Relaxed structures: P-3m1 TiTe2(0001) on P-4m2 Ga2AsP(100) [zincblende (110)]

10 cells of TiTe2(0001) on 6 of Ga2AsP(100), with [1-100] along [011]; the film is strained by +3.8% and +1.5% in the plane and −3.3% along its normal. The learned potential PET-MAD placed the film on the substrate, for up to three pairs of terminations. DFT then relaxed up to 6 Å on each side of the interface, with the rest of the substrate held and the rest of the film rigid, and the same atoms of each slab alone.

The strained slab of P-3m1 TiTe2(0001) alone (40 Te and 20 Ti atoms), relaxed in r2SCAN+rVV10:
60
Lattice="3.9122 5.5611 0 -15.6489 11.1223 0 0 0 23.04" pbc="T T F"
Te -2.321 1.835 6.549
Te 1.199 3.503 6.55
Te -5.451 4.059 6.55
Te -1.93 5.728 6.549
Te -5.06 7.952 6.55
Te -14.841 10.732 6.55
Te -8.581 6.283 6.55
Te -11.711 8.507 6.551
Te -8.19 10.175 6.551
Te -11.321 12.401 6.551
Ti -0.096 1.661 8.215
Ti -3.225 3.885 8.215
Ti 0.299 5.551 8.215
Ti -6.355 6.108 8.216
Ti -2.831 7.774 8.215
Ti -9.485 8.332 8.216
Ti -5.96 9.999 8.216
Ti -12.616 10.557 8.216
Ti -9.091 12.223 8.216
Ti -12.22 14.448 8.215
Te -0.998 3.706 9.863
Te 2.522 5.374 9.862
Te -4.128 5.93 9.863
Te -0.608 7.598 9.863
Te -7.258 8.153 9.863
Te -3.737 9.822 9.863
Te -10.389 10.377 9.864
Te -6.868 12.046 9.863
Te -13.518 12.603 9.863
Te -9.998 14.271 9.863
Te -2.285 1.871 13.038
Te 1.236 3.539 13.038
Te -5.415 4.096 13.038
Te -1.894 5.764 13.038
Te -8.545 6.32 13.038
Te -5.024 7.988 13.038
Te -11.674 8.544 13.038
Te -8.153 10.213 13.038
Te -14.804 10.769 13.038
Te -11.283 12.437 13.038
Ti -0.062 1.677 14.696
Ti -3.192 3.902 14.696
Ti 0.33 5.57 14.696
Ti -6.321 6.126 14.696
Ti -2.8 7.794 14.696
Ti -9.451 8.351 14.696
Ti -5.93 10.019 14.696
Ti -12.581 10.575 14.696
Ti -9.06 12.243 14.696
Ti -12.19 14.468 14.696
Te -0.969 3.736 16.357
Te 2.552 5.404 16.357
Te -4.098 5.96 16.357
Te -0.577 7.629 16.357
Te -7.228 8.185 16.357
Te -3.707 9.853 16.357
Te -10.358 10.409 16.357
Te -6.837 12.078 16.357
Te -13.488 12.634 16.357
Te -9.967 14.302 16.357

The interface (36 As, 72 Ga, 36 P, 40 Te and 20 Ti atoms), relaxed in r2SCAN+rVV10:
204
Lattice="3.9122 5.5611 0 -15.6489 11.1223 0 0 0 48" pbc="T T F"
P -1.956 2.947 6.586
P 1.956 2.947 6.586
P -9.78 8.508 6.586
P -5.868 8.508 6.586
P -1.956 8.508 6.586
P -9.78 14.069 6.586
Ga -0.001 1.808 7.127
Ga -7.826 7.369 7.127
Ga -3.914 7.369 7.127
Ga -0.001 7.369 7.127
Ga -11.738 12.93 7.127
Ga -7.826 12.93 7.127
Ga -1.951 4.116 8.654
Ga 1.961 4.116 8.654
As -3.907 5.553 8.698
As 0.005 5.552 8.698
Ga -9.775 9.677 8.654
Ga -5.863 9.678 8.654
Ga -1.951 9.678 8.654
As -11.732 11.114 8.698
As -7.82 11.114 8.698
As -3.907 11.114 8.698
Ga -9.775 15.239 8.654
As -11.732 16.675 8.698
Ga 0.002 1.443 10.668
P -1.955 2.796 10.655
P 1.958 2.796 10.655
Ga -7.823 7.005 10.668
Ga -3.91 7.005 10.668
Ga 0.002 7.005 10.668
P -9.779 8.357 10.655
P -5.867 8.357 10.655
P -1.955 8.357 10.655
Ga -11.735 12.566 10.668
Ga -7.823 12.566 10.668
P -9.779 13.918 10.655
As 0 0 12.616
Ga -1.956 4.122 12.616
Ga 1.956 4.122 12.616
As -7.824 5.561 12.616
As -3.912 5.561 12.616
As 0 5.561 12.616
Ga -9.781 9.683 12.616
Ga -5.868 9.683 12.616
Ga -1.956 9.683 12.616
As -11.737 11.122 12.616
As -7.825 11.122 12.616
Ga -9.781 15.244 12.616
Ga 0 1.439 14.572
P -1.956 2.781 14.572
P 1.956 2.781 14.572
Ga -7.824 7 14.572
Ga -3.912 7 14.572
Ga 0 7 14.572
P -9.781 8.342 14.572
P -5.868 8.342 14.572
P -1.956 8.342 14.572
Ga -11.737 12.561 14.572
Ga -7.824 12.561 14.572
P -9.781 13.903 14.572
As 0 0 16.528
Ga -1.956 4.122 16.528
Ga 1.956 4.122 16.528
As -7.824 5.561 16.528
As -3.912 5.561 16.528
As 0 5.561 16.528
Ga -9.781 9.683 16.528
Ga -5.868 9.683 16.528
Ga -1.956 9.683 16.528
As -11.737 11.122 16.528
As -7.825 11.122 16.528
Ga -9.781 15.244 16.528
Ga 0 1.439 18.484
P -1.956 2.781 18.484
P 1.956 2.781 18.484
Ga -7.824 7 18.484
Ga -3.912 7 18.484
Ga 0 7 18.484
P -9.781 8.342 18.484
P -5.868 8.342 18.484
P -1.956 8.342 18.484
Ga -11.737 12.561 18.484
Ga -7.824 12.561 18.484
P -9.781 13.903 18.484
As 0 0 20.44
Ga -1.956 4.122 20.44
Ga 1.956 4.122 20.44
As -7.824 5.561 20.44
As -3.912 5.561 20.44
As 0 5.561 20.44
Ga -9.781 9.683 20.44
Ga -5.868 9.683 20.44
Ga -1.956 9.683 20.44
As -11.737 11.122 20.44
As -7.825 11.122 20.44
Ga -9.781 15.244 20.44
Ga 0 1.439 22.396
P -1.956 2.781 22.396
P 1.956 2.781 22.396
Ga -7.824 7 22.396
Ga -3.912 7 22.396
Ga 0 7 22.396
P -9.781 8.342 22.396
P -5.868 8.342 22.396
P -1.956 8.342 22.396
Ga -11.737 12.561 22.396
Ga -7.824 12.561 22.396
P -9.781 13.903 22.396
Ga -1.959 4.139 24.325
Ga 1.954 4.134 24.326
Ga -9.779 9.704 24.322
Ga -5.866 9.696 24.329
Ga -1.958 9.7 24.324
Ga -9.78 15.26 24.325
As -0.002 0.02 24.37
As -7.825 5.587 24.381
As -3.915 5.586 24.38
As -0.001 5.584 24.38
As -11.738 11.15 24.384
As -7.821 11.146 24.373
P -1.965 2.777 26.281
P -9.77 8.341 26.276
P -5.868 8.333 26.285
P -1.958 8.328 26.271
P -13.698 13.888 26.28
P -9.778 13.888 26.275
Ga -0.012 1.425 26.385
Ga -7.822 6.982 26.412
Ga -3.913 6.982 26.409
Ga -0.007 6.982 26.408
Ga -11.736 12.542 26.419
Ga -7.81 12.552 26.391
Ga -5.866 4.514 27.807
Ga -1.962 4.528 27.819
Ga 1.93 4.525 27.806
Ga -13.692 10.078 27.808
Ga -9.768 10.092 27.812
Ga -5.856 10.079 27.829
As -0.013 0.154 28.496
As -7.812 5.716 28.528
As -3.923 5.721 28.528
As -0.011 5.733 28.536
As -11.734 11.266 28.537
As -7.808 11.301 28.514
Te -5.47 8.54 31.645
Te -2.651 2.408 31.71
Te -5.824 4.626 31.678
Te -2.262 6.302 31.715
Te -9.025 6.888 31.739
Te 0.874 4.061 31.787
Te -12.128 9.087 31.81
Te -8.643 10.756 31.833
Te -11.706 12.998 31.849
Te -15.189 11.3 31.895
Ti -3.591 4.466 33.346
Ti -6.761 6.677 33.325
Ti -3.223 8.342 33.319
Ti -0.062 6.145 33.402
Ti -6.359 10.563 33.37
Ti -0.462 2.258 33.451
Ti -9.894 8.889 33.473
Ti -12.979 11.142 33.517
Ti -9.487 12.804 33.497
Ti -12.588 15.034 33.525
Te -4.523 6.513 34.977
Te -1.003 8.203 35.005
Te -7.613 8.697 35.04
Te -4.111 10.384 34.992
Te -1.396 4.319 35.051
Te 2.117 5.991 35.103
Te -10.76 10.935 35.148
Te -7.236 12.582 35.1
Te -13.911 13.199 35.147
Te -10.365 14.845 35.166
Te -2.662 2.449 38.288
Te 0.859 4.117 38.288
Te -5.792 4.673 38.288
Te -2.271 6.342 38.288
Te -8.921 6.898 38.288
Te -5.4 8.566 38.288
Te -12.051 9.122 38.288
Te -8.53 10.791 38.288
Te -15.181 11.347 38.288
Te -11.66 13.015 38.288
Ti -0.438 2.255 39.946
Ti -3.568 4.48 39.946
Ti -0.047 6.148 39.946
Ti -6.698 6.704 39.946
Ti -3.177 8.373 39.946
Ti -9.828 8.929 39.946
Ti -6.307 10.597 39.946
Ti -12.957 11.153 39.946
Ti -9.437 12.821 39.946
Ti -12.566 15.046 39.946
Te -1.345 4.314 41.607
Te 2.176 5.982 41.607
Te -4.475 6.538 41.607
Te -0.954 8.207 41.607
Te -7.605 8.763 41.607
Te -4.084 10.431 41.607
Te -10.735 10.987 41.607
Te -7.214 12.656 41.607
Te -13.865 13.212 41.607
Te -10.344 14.88 41.607
